Relaxed point defects in ZnBe2Te3 (Imm2)

Each is one defect in a periodic cell, named by the atoms that it adds and removes. Nearby atoms may have rearranged, and its site needn't be the most stable one. Unless it was free, the lattice is the bulk crystal's, which may come from another functional.

One Te vacancy (Be16Te23Zn8, charge +2), relaxed in r2SCAN+rVV10:
47
Lattice="0 -8.1632 5.7982 0 8.1632 5.7982 -12.258 0 0" pbc="T T T"
Be -8.174 -0.036 0.037
Be -4.082 -0.035 0.034
Te -12.257 -1.987 1.668
Be -10.132 -2.032 2.893
Zn -6.127 -2.038 2.944
Be -2.123 -2.036 2.892
Zn -6.127 2.04 2.931
Be -9.73 2.038 3.21
Be -2.525 2.035 3.212
Te -10.056 -4.093 4.269
Te -2.197 -4.098 4.269
Te -10.122 -0.023 4.319
Te -2.133 -0.027 4.318
Te -10.121 4.101 4.318
Te -2.134 4.099 4.318
Te -6.128 -4.09 4.526
Te -6.128 0.004 4.54
Te -6.128 4.076 4.536
Zn -12.256 -3.717 5.505
Be -8.173 -4.055 5.832
Be -4.083 -4.056 5.831
Be -8.181 -0.006 5.843
Be -4.074 -0.006 5.843
Be -8.181 4.082 5.841
Be -4.075 4.083 5.841
Zn 0.001 0.003 5.853
Zn -12.257 4.076 5.853
Te -8.278 -6.125 7.165
Te -3.976 -6.127 7.164
Te -8.244 -2.045 7.199
Te -4.013 -2.046 7.197
Te -8.26 2.04 7.191
Te -3.996 2.039 7.191
Te -8.243 6.118 7.201
Te -4.011 6.12 7.199
Te -12.256 2.038 7.443
Te 0 -2.097 7.469
Be -10.132 -2.054 8.69
Be -2.125 -2.056 8.689
Zn -6.128 -2.044 8.741
Be -10.172 2.039 8.68
Zn -6.128 2.04 8.711
Be -2.084 2.034 8.679
Te -10.054 0.01 10.066
Te -2.199 0.005 10.067
Te -6.129 0.007 10.328
Zn -12.256 -0.367 11.3

One Te vacancy (Be16Te23Zn8, charge +1, atomic moments summing to 0.4 μB), relaxed in r2SCAN+rVV10:
47
Lattice="0 -8.1632 5.7982 0 8.1632 5.7982 -12.258 0 0" pbc="T T T"
Te 0 -1.877 1.583
Be -2.053 -2.052 2.894
Be -10.202 -2.048 2.893
Zn -6.127 -2.05 2.9
Zn -6.127 2.042 2.92
Be -9.807 2.04 3.151
Be -2.45 2.033 3.152
Te -10.123 -4.101 4.289
Te -2.129 -4.105 4.289
Te -10.135 -0.02 4.301
Te -2.121 -0.027 4.304
Te -10.131 4.1 4.304
Te -2.123 4.093 4.304
Te -6.128 -4.081 4.528
Te -6.128 -0.007 4.52
Te -6.128 4.09 4.518
Zn 0.001 -7.876 5.799
Zn -12.256 -4.377 5.811
Be -8.207 -4.056 5.799
Be -4.048 -4.056 5.8
Be -8.19 -0.003 5.823
Be -4.065 -0.004 5.823
Be -8.19 4.08 5.824
Be -4.067 4.08 5.823
Be -8.207 8.13 5.802
Be -4.049 8.128 5.8
Zn -12.257 -0.036 5.87
Zn -12.256 4.114 5.866
Te -8.276 -6.125 7.156
Te -3.978 -6.127 7.155
Te -8.274 -2.038 7.192
Te -3.98 -2.038 7.191
Te -8.259 2.04 7.181
Te -3.997 2.039 7.18
Te -8.274 6.114 7.195
Te -3.98 6.114 7.196
Te -0.001 -2.205 7.386
Te -12.257 2.039 7.445
Be -10.2 -2.039 8.69
Zn -6.127 -2.032 8.694
Be -2.058 -2.043 8.694
Be -10.157 2.039 8.698
Zn -6.128 2.042 8.708
Be -2.099 2.036 8.697
Te -10.12 0.015 10.083
Te -2.136 0.012 10.085
Te -6.128 -0.003 10.327

One Te vacancy (Be16Te23Zn8, charge -1, atomic moments summing to 0.5 μB), relaxed in r2SCAN+rVV10:
47
Lattice="0 -8.1632 5.7982 0 8.1632 5.7982 -12.258 0 0" pbc="T T T"
Zn -11.721 1.378 1.077
Te -12.248 -1.782 1.547
Zn -6.142 -2.088 2.835
Be -10.186 1.889 2.841
Be -10.255 -2.093 2.893
Be -2.004 -2.073 2.855
Zn -6.116 2.019 2.875
Be -2.406 2.039 3.109
Te -10.167 3.995 4.211
Te -10.168 -4.125 4.295
Te -2.123 -4.108 4.251
Te -10.094 -0.062 4.296
Te -2.107 -0.026 4.278
Te -2.116 4.095 4.283
Te -6.147 -4.099 4.508
Te -6.127 -0.043 4.484
Te -6.139 4.061 4.493
Be -8.243 -4.104 5.79
Be -4.035 -4.07 5.751
Be -8.193 -0.044 5.817
Be -4.062 -0.023 5.791
Be -8.249 4.028 5.761
Be -4.063 4.058 5.795
Zn -0.06 -4.542 5.92
Zn -12.216 -0.057 5.853
Zn -12.22 4.199 5.873
Te -3.957 -6.142 7.121
Te -8.248 -6.167 7.161
Te -8.305 -2.068 7.209
Te -3.977 -2.058 7.164
Te -8.283 2.007 7.172
Te -3.988 2.016 7.162
Te -8.308 6.078 7.15
Te -3.967 6.103 7.159
Te -0.018 -2.207 7.363
Te -0.004 2.048 7.406
Zn -6.13 -2.051 8.667
Be -2.058 -1.981 8.701
Be -10.183 1.981 8.734
Zn -6.134 2.017 8.679
Be -2.088 1.965 8.719
Be -10.256 -2.025 8.751
Te -2.021 -0.007 10.128
Te -10.244 0.018 10.177
Te -6.123 -0.026 10.301
Be -3.988 -0.052 11.502
Be -8.241 -0.039 11.531

One Te vacancy (Be16Te23Zn8, charge -3, atomic moments summing to 0.5 μB), loosely relaxed in r2SCAN+rVV10:
47
Lattice="0 -8.1632 5.7982 0 8.1632 5.7982 -12.258 0 0" pbc="T T T"
Te -12.218 -1.773 1.544
Zn -12.059 1.656 1.978
Be -1.944 2.198 2.581
Zn -6.123 -2.076 2.799
Zn -6.12 1.994 2.82
Be -10.251 -2.163 2.932
Be -1.975 -2.039 2.872
Be -10.097 1.852 2.901
Te -2.163 -4.091 4.229
Te -2.14 0.034 4.206
Te -10.11 3.998 4.235
Te -2.093 4.087 4.219
Te -10.255 -4.169 4.348
Te -10.018 -0.117 4.335
Te -6.173 -4.105 4.448
Te -6.099 -0.046 4.463
Te -6.113 4.029 4.472
Be -8.279 -4.154 5.734
Be -4.086 -4.092 5.705
Be -4.013 4.055 5.738
Be -8.147 -0.098 5.832
Zn -12.253 -0.041 5.756
Be -4.013 -0.045 5.753
Be -8.212 4.031 5.762
Zn -12.222 4.23 5.852
Zn -0.636 -4.644 6.449
Te -8.25 -6.206 7.137
Te -4.004 -6.124 7.104
Te -3.962 2.015 7.13
Te -8.304 6.069 7.147
Te -3.94 6.11 7.128
Te -8.275 -2.135 7.187
Te -3.952 -2.072 7.15
Te -8.283 1.989 7.155
Te -0.007 -2.129 7.354
Te -12.246 2.051 7.354
Zn -6.106 -2.092 8.644
Zn -6.12 2.001 8.637
Be -10.219 -2.043 8.721
Be -2.018 -1.958 8.722
Be -10.192 1.979 8.746
Be -2.063 1.994 8.697
Te -10.214 -0.041 10.111
Te -2.044 0.027 10.114
Te -6.124 -0.047 10.255
Be -8.252 -0.062 11.497
Be -4.005 -0.008 11.489

One interstitial Te atom (Be16Te25Zn8, charge -2), loosely relaxed in r2SCAN+rVV10:
49
Lattice="0 -8.1632 5.7982 0 8.1632 5.7982 -12.258 0 0" pbc="T T T"
Be -8.171 0.002 0.071
Zn -12.25 0.061 0.055
Be -4.098 0.059 0.115
Te -12.245 -2.018 1.604
Te -12.207 2.156 1.619
Be -10.031 2.39 2.731
Zn -6.1 -2.028 2.87
Be -2.039 -2.038 2.932
Be -2.043 2.082 2.946
Be -10.232 -1.768 3.011
Zn -6.138 2.048 2.961
Te -9.685 0.475 3.935
Te -9.822 -4.526 4.012
Te -2.139 -4.099 4.283
Te -2.165 0.026 4.284
Te -10.069 4.143 4.371
Te -6.005 -4.044 4.49
Te -6.009 -0.04 4.527
Te -2.243 3.992 4.478
Te -6.137 4.091 4.573
Te -11.181 -1.912 5.151
Zn -12.074 -4.217 5.548
Be -8.112 -4.083 5.633
Be -8.119 0.009 5.666
Be -4.008 -0.033 5.841
Zn -12.247 4.045 5.844
Be -3.993 -4.057 5.852
Be -4.124 4.012 5.939
Be -8.177 4.067 5.885
Zn -0.388 -0.22 6.229
Te -8.125 -5.99 7.064
Te -8.36 -2.046 7.119
Te -8.162 1.923 7.112
Te -8.273 6.115 7.243
Te -3.955 6.125 7.205
Te -3.979 -6.068 7.26
Te -3.998 -2.044 7.291
Te -3.996 1.974 7.263
Te -12.23 1.969 7.456
Te -0.29 -2.16 8.044
Be -10.053 1.701 8.587
Zn -6.255 -2.059 8.659
Be -2.068 2.037 8.747
Be -10.265 -2.052 8.811
Zn -6.137 2.01 8.767
Be -2.313 -2.041 9.109
Te -10.077 -0.09 10.163
Te -2.216 0.095 10.241
Te -6.129 -0.033 10.363

One interstitial Te atom (Be16Te25Zn8, charge -1, atomic moments summing to 0.5 μB), loosely relaxed in r2SCAN+rVV10:
49
Lattice="0 -8.1632 5.7982 0 8.1632 5.7982 -12.258 0 0" pbc="T T T"
Zn -12.245 0.021 0.061
Be -8.215 0.005 0.09
Be -4.092 0.011 0.083
Te -0.09 -2.12 1.536
Te -12.246 2.1 1.623
Be -10.345 -2.483 2.828
Be -10.134 2.343 2.794
Be -2.099 -2.078 2.924
Zn -6.137 -1.992 2.914
Be -2.086 2.04 2.906
Zn -6.168 2.015 2.961
Te -9.255 0.526 3.927
Te -10.018 -4.497 4.175
Te -2.191 -0.001 4.251
Te -2.106 -4.071 4.35
Te -2.261 3.97 4.392
Te -10.105 4.153 4.351
Te -6.033 -4.02 4.517
Te -5.928 -0.02 4.611
Te -6.154 4.058 4.573
Te -10.977 -1.502 4.889
Be -8.14 -4.022 5.666
Zn -12.145 -3.915 5.796
Zn -0.051 4.001 5.752
Be -4.013 -4.063 5.866
Be -3.945 -0.033 5.892
Be -7.974 0.09 5.863
Be -4.123 4.008 5.912
Be -8.194 4.077 5.872
Zn -0.405 -0.096 6.108
Te -8.189 -5.968 7.064
Te -4.013 -6.11 7.224
Te -8.31 -2.026 7.162
Te -8.159 2.023 7.239
Te -4.01 6.101 7.204
Te -3.985 -2.057 7.293
Te -3.963 1.995 7.292
Te -8.32 6.089 7.261
Te -12.235 2.006 7.457
Te -0.213 -2.119 7.82
Be -10.101 1.751 8.635
Zn -6.207 -2.079 8.709
Be -10.223 -2.05 8.764
Zn -6.096 2.03 8.826
Be -2.043 2.051 8.793
Be -2.243 -2.091 8.994
Te -10.096 -0.097 10.149
Te -2.183 0.033 10.206
Te -6.151 -0.048 10.382

One interstitial Be atom (Be17Te24Zn8, charge +2), relaxed in r2SCAN+rVV10:
49
Lattice="0 -8.1632 5.7982 0 8.1632 5.7982 -12.258 0 0" pbc="T T T"
Be -8.258 -0.033 0.03
Be -4.008 -0.034 0.027
Zn 0.001 -0.005 0.052
Te -0.006 2.063 1.635
Te -0.007 -2.029 1.664
Zn -6.132 -1.878 2.796
Be -10.21 -2.02 2.954
Be -2.058 -2.022 2.959
Zn -6.129 2.06 3.031
Be -10.305 2.06 3.053
Be -1.968 2.058 3.052
Te -10.129 -4.061 4.314
Te -2.133 -4.065 4.316
Te -10.122 0.013 4.326
Te -2.141 0.011 4.329
Te -10.119 4.109 4.325
Te -2.14 4.107 4.329
Te -6.13 -4.039 4.548
Te -6.133 -0.012 4.578
Te -6.135 4.131 4.575
Be -8.257 -4.01 5.827
Be -4.003 -4.007 5.831
Zn -0.001 -4.038 5.836
Be -8.226 0.027 5.841
Be -4.039 0.034 5.84
Be -8.226 4.085 5.841
Be -4.041 4.09 5.838
Be -6.135 -6.107 5.908
Zn -0.001 0.019 5.856
Zn 0.001 4.096 5.853
Te -8.276 -6.106 7.215
Te -3.987 -6.1 7.21
Te -8.308 -2.006 7.221
Te -3.951 -1.999 7.218
Te -8.302 2.056 7.216
Te -3.961 2.064 7.215
Te -8.309 6.123 7.218
Te -3.957 6.124 7.22
Te -0.004 -2.021 7.46
Te -0.003 2.06 7.458
Zn -6.129 -2.16 8.592
Zn -6.131 2.069 8.624
Be -10.203 2.06 8.747
Be -2.061 2.058 8.748
Be -10.21 -2.021 8.754
Be -2.055 -2.021 8.758
Te -10.132 0.022 10.113
Te -2.128 0.022 10.12
Te -6.133 -0.001 10.336

Te in place of one Zn atom (Be16Te25Zn7, charge +1, atomic moments summing to 0.6 μB), loosely relaxed in r2SCAN+rVV10:
48
Lattice="0 -8.1632 5.7982 0 8.1632 5.7982 -12.258 0 0" pbc="T T T"
Te -0.037 -0.029 0.384
Te -12.247 -2.342 1.932
Te 0 2.323 1.909
Zn -6.124 -2.024 2.918
Zn -6.127 2.029 2.929
Be -10.071 -2.083 3.019
Be -2.174 -2.074 3.012
Be -10.081 2.069 3.006
Be -2.174 2.078 3.013
Te -10.065 -4.142 4.334
Te -2.19 -4.129 4.334
Te -10.099 -0.003 4.31
Te -2.153 0.002 4.31
Te -10.071 4.131 4.328
Te -2.181 4.145 4.327
Te -6.125 -4.098 4.501
Te -6.128 -0.002 4.535
Te -6.131 4.108 4.501
Zn 0.001 -4.027 5.743
Zn -12.256 4.028 5.745
Be -4.059 -8.154 5.796
Be -8.149 -4.125 5.833
Be -4.104 -4.114 5.836
Zn -12.255 -0.004 5.783
Be -8.187 -0.005 5.82
Be -4.068 0.006 5.818
Be -8.155 4.112 5.83
Be -4.102 4.124 5.824
Be -8.198 8.157 5.798
Te -4.006 -2.059 7.149
Te -8.246 2.062 7.149
Te -4.016 2.073 7.146
Te -8.266 -6.147 7.2
Te -3.986 -6.136 7.203
Te -8.24 -2.069 7.151
Te -8.27 6.136 7.199
Te -3.979 6.148 7.193
Te -12.257 -2.028 7.418
Te -12.255 2.025 7.412
Be -10.144 -2.073 8.643
Be -2.111 -2.055 8.647
Be -10.144 2.06 8.645
Be -2.111 2.083 8.635
Zn -6.124 -2.014 8.69
Zn -6.129 2.024 8.689
Te -9.918 -0.01 9.882
Te -2.346 0.025 9.87
Te -6.129 0.003 10.333

Te in place of one Be atom (Be15Te25Zn8, charge +3, atomic moments summing to 0.7 μB), loosely relaxed in r2SCAN+rVV10:
48
Lattice="0 -8.1632 5.7982 0 8.1632 5.7982 -12.258 0 0" pbc="T T T"
Te -8.186 -0.012 0.022
Be -3.942 -0.004 0.141
Zn -0.13 0.005 0.133
Te -0.012 -2.06 1.647
Te -0.012 2.061 1.655
Zn -5.989 -2.056 3.027
Be -10.288 -2.038 3.002
Be -2.074 -2.045 2.954
Be -10.283 2.039 3.004
Be -2.074 2.032 2.956
Zn -5.988 2.06 3.022
Te -10.137 -4.095 4.331
Te -2.152 -4.093 4.285
Te -10.125 -0.001 4.307
Te -2.147 -0.007 4.293
Te -10.143 4.099 4.334
Te -2.16 4.081 4.285
Te -6.11 -4.121 4.585
Te -6.12 0.002 4.557
Te -6.116 4.124 4.582
Be -4.012 -4.105 5.83
Zn -0.06 -4.102 5.806
Be -8.204 -3.974 5.778
Be -8.206 -0.003 5.78
Be -4.033 -0.003 5.82
Zn -0.026 0.001 5.79
Be -8.208 3.964 5.773
Be -4.021 4.1 5.829
Zn -0.065 4.103 5.803
Te -3.962 -6.115 7.217
Te -3.945 -2.056 7.162
Te -8.276 -1.991 7.207
Te -8.278 1.985 7.206
Te -3.949 2.052 7.162
Te -3.964 6.11 7.221
Te -8.264 -5.789 7.449
Te -0.024 -2.048 7.402
Te -0.023 2.047 7.402
Te -8.263 5.776 7.453
Zn -6.089 -2.159 8.608
Be -10.217 -2.135 8.645
Be -10.213 2.137 8.644
Zn -6.094 2.167 8.606
Be -2.073 -2.064 8.717
Be -2.076 2.056 8.713
Te -10.449 0.007 9.881
Te -5.769 0.002 10.111
Te -2.161 -0.004 10.066

Te in place of one Be atom (Be15Te25Zn8, charge +1, atomic moments summing to 0.6 μB), loosely relaxed in r2SCAN+rVV10:
48
Lattice="0 -8.1632 5.7982 0 8.1632 5.7982 -12.258 0 0" pbc="T T T"
Be -3.932 0.019 0.096
Zn -0.067 0.02 0.136
Te -12.246 -2.034 1.683
Te -0.004 2.059 1.7
Te -8.234 -2.467 1.806
Be -2.067 -2.032 2.954
Be -2.075 2.042 2.969
Be -10.208 2.101 3.002
Zn -6.099 2.075 2.969
Be -10.257 -2.067 3.062
Zn -5.974 -2.06 3.061
Te -2.159 -4.105 4.273
Te -10.112 0.021 4.314
Te -2.145 0.004 4.317
Te -2.166 4.121 4.278
Te -10.173 -4.114 4.384
Te -10.134 4.159 4.356
Te -6.109 -4.115 4.627
Te -6.128 0.022 4.563
Te -6.13 4.131 4.585
Te -8.151 7.721 5.529
Be -4.007 -4.131 5.835
Zn -0.079 -4.141 5.82
Be -8.211 -0.026 5.819
Be -4.051 0.009 5.822
Zn 0 0.018 5.804
Be -4.032 4.122 5.817
Zn -0.058 4.168 5.787
Be -8.224 -4.037 5.856
Be -8.213 3.994 5.856
Te -3.941 -2.063 7.139
Te -3.967 -6.122 7.244
Te -8.281 -2.007 7.222
Te -8.292 1.974 7.204
Te -3.961 2.077 7.154
Te -3.959 6.135 7.218
Te -8.282 -5.928 7.357
Te -0.04 -2.065 7.364
Te -0.047 2.104 7.353
Be -10.257 -2.067 8.645
Zn -6.071 -2.122 8.622
Be -10.251 2.169 8.63
Zn -6.118 2.212 8.613
Be -2.074 -2.034 8.697
Be -2.075 2.047 8.7
Te -10.509 0.077 9.83
Te -5.695 0.058 10.035
Te -2.103 0.003 10.095

Zn in place of one Te atom (Be16Te23Zn9, charge -2), relaxed in r2SCAN+rVV10:
48
Lattice="0 -8.1632 5.7982 0 8.1632 5.7982 -12.258 0 0" pbc="T T T"
Te -3.992 -1.968 1.423
Te -8.297 1.985 1.413
Te -12.233 -1.743 1.57
Zn -0.002 2.042 2.229
Zn -6.127 2.046 2.849
Be -10.233 -2.067 2.947
Zn -6.14 -2.02 2.925
Be -2.022 -1.942 2.905
Be -10.196 1.867 2.956
Be -2.066 2.216 2.952
Te -2.17 -4.026 4.227
Te -10.219 -4.125 4.312
Te -2.141 0.072 4.32
Te -10.113 4.011 4.317
Te -10.064 -0.084 4.396
Te -2.191 4.165 4.395
Te -6.171 -4.076 4.54
Te -6.126 0.014 4.537
Te -6.134 4.072 4.54
Be -3.98 -8.105 5.795
Be -8.282 -4.144 5.794
Be -4.054 -4.057 5.784
Be -4.049 -0.001 5.822
Be -8.211 4.082 5.825
Be -8.208 8.139 5.786
Zn -11.985 -7.348 5.903
Zn -0.274 -4.888 5.905
Be -8.173 -0.064 5.872
Zn -0.003 -0.14 5.876
Be -4.083 4.143 5.871
Zn -12.252 4.223 5.877
Te -3.962 -6.066 7.205
Te -8.266 -2.116 7.221
Te -3.973 -2.033 7.207
Te -8.259 2.029 7.193
Te -4 2.053 7.192
Te -8.285 6.117 7.211
Te -0.026 -2.337 7.367
Te -0.001 2.04 7.408
Be -10.236 -2.138 8.702
Zn -6.117 -2.06 8.723
Be -2.029 -2.014 8.748
Be -10.17 2.029 8.712
Zn -6.129 2.042 8.723
Be -2.092 2.052 8.712
Te -10.088 -0.055 10.024
Te -2.047 0.043 10.108
Te -6.09 -0.004 10.34

Zn in place of one Te atom (Be16Te23Zn9, charge -4), relaxed in r2SCAN+rVV10:
48
Lattice="0 -8.1632 5.7982 0 8.1632 5.7982 -12.258 0 0" pbc="T T T"
Te -12.25 -1.886 1.548
Zn -12.254 2.041 2.277
Zn -6.125 2.046 2.753
Be -10.235 -2.053 2.912
Zn -6.125 -1.999 2.902
Be -2.014 -2.031 2.907
Be -10.207 2.024 2.919
Be -2.044 2.052 2.913
Te -10.16 -4.08 4.265
Te -2.103 -4.062 4.252
Te -10.08 -0.025 4.328
Te -2.166 -0.006 4.328
Te -10.082 4.089 4.317
Te -2.172 4.103 4.322
Te -6.131 -4.078 4.5
Te -6.125 0.038 4.521
Te -6.129 4.047 4.521
Be -8.253 -4.116 5.747
Be -4.005 -4.093 5.739
Be -8.201 -0.053 5.819
Be -4.048 -0.045 5.813
Be -8.204 4.123 5.814
Be -4.052 4.137 5.816
Zn -12.253 -0.068 5.878
Zn -12.254 4.165 5.863
Zn -12.232 -7.419 6.128
Zn -0.044 -4.823 6.128
Te -8.33 -6.14 7.169
Te -3.921 -6.105 7.165
Te -8.27 -2.095 7.192
Te -3.985 -2.08 7.186
Te -8.27 2.037 7.168
Te -3.982 2.05 7.161
Te -8.269 6.159 7.191
Te -3.98 6.179 7.19
Te -0.002 -2.193 7.339
Te -0.002 2.053 7.4
Zn -6.125 -2.079 8.701
Be -10.236 -2.046 8.699
Be -2.022 -2.033 8.702
Be -10.183 2.037 8.719
Zn -6.124 2.04 8.67
Be -2.078 2.047 8.715
Te -10.157 -0.017 10.054
Te -2.097 -0.003 10.054
Te -6.13 -0.001 10.303
Be -8.254 0.009 11.542
Be -4.002 0.031 11.543

Zn in place of one Te atom (Be16Te23Zn9, charge -3, atomic moments summing to 0.5 μB), relaxed in r2SCAN+rVV10:
48
Lattice="0 -8.1632 5.7982 0 8.1632 5.7982 -12.258 0 0" pbc="T T T"
Te -12.246 -1.797 1.552
Zn -12.256 2.042 2.224
Zn -6.128 2.043 2.79
Be -10.232 -2.04 2.918
Zn -6.13 -2.004 2.909
Be -2.019 -1.991 2.907
Be -10.205 1.987 2.927
Be -2.05 2.096 2.924
Te -2.123 -4.054 4.24
Te -10.175 -4.092 4.27
Te -10.083 -0.034 4.347
Te -2.155 0.021 4.33
Te -10.094 4.064 4.326
Te -2.171 4.115 4.347
Te -6.142 -4.079 4.512
Te -6.127 0.03 4.528
Te -6.128 4.054 4.526
Be -8.259 -4.12 5.764
Be -4.021 -4.085 5.758
Be -8.196 -0.053 5.834
Be -4.049 -0.031 5.819
Be -8.203 4.109 5.821
Be -4.059 4.136 5.832
Zn -12.256 -0.118 5.878
Zn -12.253 4.205 5.874
Zn -12.154 -7.384 5.971
Zn -0.103 -4.856 5.971
Te -8.318 -6.147 7.183
Te -3.938 -6.096 7.182
Te -8.269 -2.098 7.201
Te -3.981 -2.066 7.195
Te -8.262 2.034 7.174
Te -3.989 2.049 7.169
Te -8.272 6.147 7.196
Te -3.984 6.181 7.201
Te -0.01 -2.28 7.347
Te -0.001 2.045 7.395
Be -10.235 -2.088 8.702
Zn -6.124 -2.072 8.708
Be -2.025 -2.043 8.717
Be -10.175 2.037 8.704
Zn -6.124 2.041 8.682
Be -2.083 2.046 8.705
Te -10.132 -0.026 10.037
Te -2.081 0.01 10.066
Te -6.115 0 10.314
Be -8.237 0.003 11.559
Be -3.996 0.038 11.562

Be in place of one Te atom (Be17Te23Zn8, charge +2), relaxed in r2SCAN+rVV10:
48
Lattice="0 -8.1632 5.7982 0 8.1632 5.7982 -12.258 0 0" pbc="T T T"
Te -0.006 -1.984 1.622
Be -0.025 0.438 2.64
Be -2.068 2 2.848
Be -10.163 -2.098 2.876
Zn -6.133 -2.075 2.863
Be -2.105 -2.102 2.875
Be -10.136 2.031 2.896
Zn -6.13 2.072 2.897
Te -10.188 -0.001 4.235
Te -2.087 -0.018 4.241
Te -2.119 4.044 4.21
Te -10.135 4.071 4.227
Te -10.072 -4.103 4.291
Te -2.193 -4.11 4.292
Te -6.135 -4.063 4.546
Te -6.138 -0.001 4.469
Te -6.132 4.097 4.496
Zn -0.002 -3.784 5.565
Zn -0.004 4.064 5.701
Be -4.073 -4.059 5.849
Be -8.207 4.067 5.781
Be -4.054 4.06 5.768
Be -8.194 -4.049 5.851
Be -8.11 0.037 5.873
Be -4.169 0.035 5.877
Zn -0.008 0.03 5.904
Zn -0.022 -7.705 6.078
Te -8.283 6.114 7.148
Te -3.987 6.108 7.145
Te -8.298 -6.124 7.169
Te -3.964 -6.131 7.168
Te -8.304 -1.992 7.203
Te -3.961 -1.997 7.198
Te -8.282 2.058 7.188
Te -3.992 2.055 7.185
Te -0.008 2.113 7.434
Te -0.005 -2.068 7.459
Be -10.199 -1.984 8.75
Zn -6.13 -2.004 8.7
Be -2.069 -2 8.75
Be -10.187 2.017 8.713
Be -2.089 2.011 8.711
Zn -6.134 2.063 8.72
Te -2.071 0.043 10.168
Te -10.207 0.057 10.181
Te -6.137 0.018 10.319
Be -8.216 0.006 11.587
Be -4.056 0.002 11.582

Be in place of one Te atom (Be17Te23Zn8, charge +4), relaxed in r2SCAN+rVV10:
48
Lattice="0 -8.1632 5.7982 0 8.1632 5.7982 -12.258 0 0" pbc="T T T"
Be -4.061 -0.071 0.11
Te -3.972 1.991 1.44
Te -8.221 -2.063 1.489
Te -8.181 2.033 1.507
Te -0.03 -2.068 1.729
Te -0.002 2.006 1.692
Be -10.196 -2.508 2.668
Be -10.182 2.513 2.729
Zn -6.063 -2.121 2.992
Be -2.118 -2.125 3.01
Be -2.253 1.99 3.112
Zn -5.862 2.018 3.188
Te -2.169 -0.072 4.344
Te -10.099 -4.125 4.398
Te -2.191 -4.135 4.371
Te -2.175 4.035 4.374
Te -10.118 4.093 4.448
Te -6.104 -4.121 4.61
Te -6.133 -0.082 4.602
Te -6.117 4.092 4.616
Be -8.14 -4.044 5.845
Zn -0.062 -4.044 5.786
Zn -0.109 7.998 5.806
Be -4.061 -4.098 5.921
Be -4.062 -0.053 5.917
Be -4.06 4.033 5.928
Zn -0.074 4.049 5.863
Be -8.142 4.052 5.884
Be -8.136 8.067 5.865
Be -7.815 -0.012 6.233
Zn -0.436 -0.025 6.194
Be -10.273 -6.842 6.345
Te -8.295 -2.072 7.289
Te -3.983 -2.08 7.272
Te -8.262 2.048 7.281
Te -3.983 1.99 7.261
Te -3.974 6.075 7.265
Te -0.003 -2.131 7.536
Te -12.245 2.063 7.535
Be -10.201 -2.157 8.77
Zn -6.092 -2.062 8.781
Be -2.112 -2.107 8.805
Be -10.166 2.036 8.763
Zn -6.08 2.013 8.795
Be -2.101 2.013 8.793
Te -10.098 -0.014 10.136
Te -2.186 -0.041 10.139
Te -6.116 -0.03 10.398

Be in place of one Te atom (Be17Te23Zn8, charge +3, atomic moments summing to 0.4 μB), relaxed in r2SCAN+rVV10:
48
Lattice="0 -8.1632 5.7982 0 8.1632 5.7982 -12.258 0 0" pbc="T T T"
Te -0.006 -2.078 1.612
Be -0.058 0.137 2.731
Be -10.127 -2.071 2.863
Be -2.141 -2.093 2.87
Zn -6.128 -2.046 2.884
Zn -6.123 2.098 2.905
Be -2.354 2.053 3.029
Be -9.823 2.11 3.076
Te -10.205 0.036 4.22
Te -2.152 4.103 4.248
Te -10.062 -4.067 4.28
Te -2.202 -4.09 4.284
Te -2.105 -0.007 4.258
Te -10.1 4.146 4.27
Te -6.13 -4.045 4.523
Te -6.145 0.024 4.471
Te -6.129 4.121 4.506
Zn -0.002 -3.739 5.528
Zn -0.003 3.923 5.654
Be -8.188 -8.151 5.8
Zn -0.016 -8.138 5.789
Be -8.174 -4.015 5.826
Be -4.089 -4.035 5.831
Be -8.177 4.109 5.815
Be -4.078 4.092 5.802
Be -8.08 0.048 5.908
Be -4.208 0.037 5.909
Zn -0.01 0.013 5.929
Te -8.258 -6.09 7.139
Te -3.99 -6.112 7.141
Te -8.284 -1.987 7.188
Te -3.988 -2.001 7.186
Te -8.278 2.083 7.185
Te -3.996 2.072 7.182
Te -8.257 6.149 7.162
Te -4.003 6.136 7.156
Te -0.004 -2.083 7.469
Te -0.007 2.082 7.457
Be -10.169 -1.967 8.709
Zn -6.133 -1.995 8.706
Be -2.101 -1.992 8.707
Be -2.103 2.043 8.697
Be -10.171 2.061 8.701
Zn -6.134 2.079 8.712
Te -2.146 0.044 10.111
Te -10.129 0.065 10.123
Te -6.139 0.033 10.307
Be -4.083 0.001 11.59

Be in place of one Te atom (Be17Te23Zn8, charge +1, atomic moments summing to 0.5 μB), loosely relaxed in r2SCAN+rVV10:
48
Lattice="0 -8.1632 5.7982 0 8.1632 5.7982 -12.258 0 0" pbc="T T T"
Be -3.988 0 0.018
Te -0.054 -1.867 1.655
Be -0.04 0.894 2.385
Be -10.227 2.003 2.713
Be -10.217 -2.057 2.888
Zn -6.164 -2.064 2.882
Be -2.134 -2.064 2.946
Zn -6.099 2.041 2.894
Be -2.038 1.936 3.002
Te -10.244 0.028 4.22
Te -10.172 4.026 4.191
Te -10.082 -4.107 4.278
Te -2.183 -4.128 4.302
Te -2.136 4.045 4.286
Te -2.236 -0.068 4.381
Te -6.179 -0.012 4.499
Te -6.147 4.077 4.506
Te -6.114 -4.073 4.55
Zn 0 -3.855 5.609
Be -8.182 -4.072 5.824
Be -8.21 0.043 5.81
Be -8.239 4.057 5.751
Be -4.069 4.06 5.808
Zn -0.005 4.164 5.771
Be -4.051 -4.09 5.884
Be -4.167 -0.02 5.892
Zn -0.076 0.014 5.869
Zn -11.999 -7.668 5.956
Te -8.313 6.101 7.149
Te -8.251 -6.135 7.155
Te -3.913 -6.149 7.218
Te -8.302 -2.01 7.164
Te -4.007 2.033 7.209
Te -8.278 2.059 7.168
Te -4.002 6.105 7.184
Te -3.986 -2.04 7.253
Te -0.01 2.111 7.421
Te -0.015 -2.082 7.458
Be -10.186 -2.05 8.705
Zn -6.154 -2.023 8.715
Be -10.179 2.026 8.673
Zn -6.14 2.049 8.726
Be -2.083 1.994 8.719
Be -2.07 -2.023 8.788
Te -10.068 0.013 10.064
Te -1.994 0.042 10.196
Te -6.08 0.007 10.333
Be -8.159 -0.009 11.583
